Relaxed surfaces of SnMgPd (F-43m)

Miller indices refer to the conventional cell with roughly a = 6.3 Å. A slab's termination, or an adsorbate's site, needn't be the most stable one. Unless it was free, the lattice is the bulk crystal's, which may come from another functional.

A (111) slab (4 Mg, 4 Pd and 4 Sn atoms), relaxed in r2SCAN with the first 6 atoms held:
12
Lattice="4.4548 0 0 -2.2274 3.858 0 0 0 27.0507" pbc="T T F"
Mg 2.227 1.286 10.797
Pd 0 0 11.707
Sn 0 2.572 12.616
Mg 0 0 14.435
Pd 0 2.572 15.344
Sn 2.227 1.286 16.253
Mg 0 2.572 7.395
Pd 2.227 1.286 8.127
Sn 0 0 8.951
Mg 0 2.572 18.027
Pd 2.227 1.286 18.981
Sn 0 0 19.79

A (110) slab (7 Mg, 7 Pd and 7 Sn atoms), relaxed in r2SCAN:
21
Lattice="4.4548 0 0 0 6.3001 0 0 0 27.6845" pbc="T T F"
Sn 0 0.04 7.156
Pd 2.227 1.496 7.292
Mg 0 3.077 7.303
Pd 0 4.767 9.338
Sn 2.227 3.154 9.407
Mg 2.227 6.299 9.449
Sn 0 0.008 11.613
Pd 2.227 1.596 11.646
Mg 0 3.173 11.593
Mg 2.227 0 13.842
Sn 2.227 3.185 13.842
Pd 0 4.723 13.842
Pd 2.227 1.596 16.038
Sn 0 0.008 16.071
Mg 0 3.173 16.091
Mg 2.227 6.299 18.235
Sn 2.227 3.154 18.277
Pd 0 4.767 18.346
Pd 2.227 1.496 20.392
Mg 0 3.077 20.381
Sn 0 0.04 20.529

A (331) slab (10 Mg, 10 Pd and 10 Sn atoms), relaxed in r2SCAN with the first 12 atoms held:
30
Lattice="4.4548 0 0 2.2274 9.7091 0 0 0 28.0507" pbc="T T F"
Mg 4.455 4.088 11.496
Pd 2.227 2.555 11.857
Sn 4.455 1.022 12.219
Mg 2.227 7.665 12.941
Pd 4.455 6.132 13.303
Sn 2.227 4.599 13.664
Mg 2.227 1.533 14.387
Pd 0 0 14.748
Sn 4.455 8.176 15.109
Mg 4.455 5.11 15.832
Pd 2.227 3.577 16.193
Sn 4.455 2.044 16.555
Mg 4.456 2.875 7.485
Pd 2.228 1.379 7.623
Sn 2.228 9.599 7.816
Mg 2.229 6.598 8.703
Pd 4.458 5.082 9.045
Sn 2.23 3.569 9.279
Mg 2.23 0.509 10.077
Pd 2.23 8.705 10.384
Sn 4.457 7.162 10.778
Mg 2.227 8.72 17.274
Pd 4.454 7.182 17.65
Sn 2.227 5.618 17.996
Mg 2.227 2.522 18.677
Pd 4.454 1.03 19.116
Sn 4.455 9.229 19.429
Mg 4.454 6.117 20.098
Pd 2.225 4.522 20.423
Sn 4.453 3.131 20.812

A (211) slab (20 Mg, 20 Pd and 20 Sn atoms), relaxed in r2SCAN with the first 24 atoms held:
60
Lattice="8.9096 0 0 0 10.912 0 0 0 25.894" pbc="T T F"
Mg 2.227 1.819 11.018
Mg 6.682 1.819 11.018
Pd 2.227 4.547 11.018
Pd 6.682 4.547 11.018
Sn 2.227 7.275 11.018
Sn 6.682 7.275 11.018
Pd 0 0.909 12.304
Pd 4.455 0.909 12.304
Sn 0 3.637 12.304
Sn 4.455 3.637 12.304
Mg 0 9.093 12.304
Mg 4.455 9.093 12.304
Sn 2.227 0 13.59
Sn 6.682 0 13.59
Mg 2.227 5.456 13.59
Mg 6.682 5.456 13.59
Pd 2.227 8.184 13.59
Pd 6.682 8.184 13.59
Mg 0 1.819 14.876
Mg 4.455 1.819 14.876
Pd 0 4.547 14.876
Pd 4.455 4.547 14.876
Sn 0 7.275 14.876
Sn 4.455 7.275 14.876
Pd 4.506 4.702 7.254
Pd 8.858 4.702 7.254
Sn 0.694 7.202 7.348
Sn 3.761 7.202 7.348
Mg 0.001 2.012 7.44
Mg 4.454 2.012 7.44
Sn 6.682 3.731 8.403
Sn 2.227 3.877 8.355
Pd 6.682 0.992 8.497
Pd 2.227 1.126 8.515
Mg 6.682 9.169 8.586
Mg 2.227 9.376 8.653
Sn 4.471 0.048 9.706
Sn 8.894 0.048 9.706
Pd 0.002 8.222 9.725
Pd 4.453 8.222 9.725
Mg 4.485 5.459 9.817
Mg 8.879 5.459 9.817
Sn 2.227 3.648 16.068
Sn 6.682 3.647 16.063
Mg 2.227 9.111 16.141
Mg 6.682 9.11 16.137
Pd 2.227 0.957 16.262
Pd 6.682 0.963 16.274
Mg 4.456 5.497 17.414
Mg 8.908 5.497 17.414
Sn 4.456 10.772 17.383
Sn 8.908 10.772 17.383
Pd 0.002 8.143 17.453
Pd 4.453 8.143 17.453
Mg 4.459 2.633 18.037
Mg 8.905 2.633 18.037
Pd 2.227 4.447 18.539
Pd 6.682 4.448 18.534
Sn 2.227 7.163 18.566
Sn 6.682 7.164 18.574
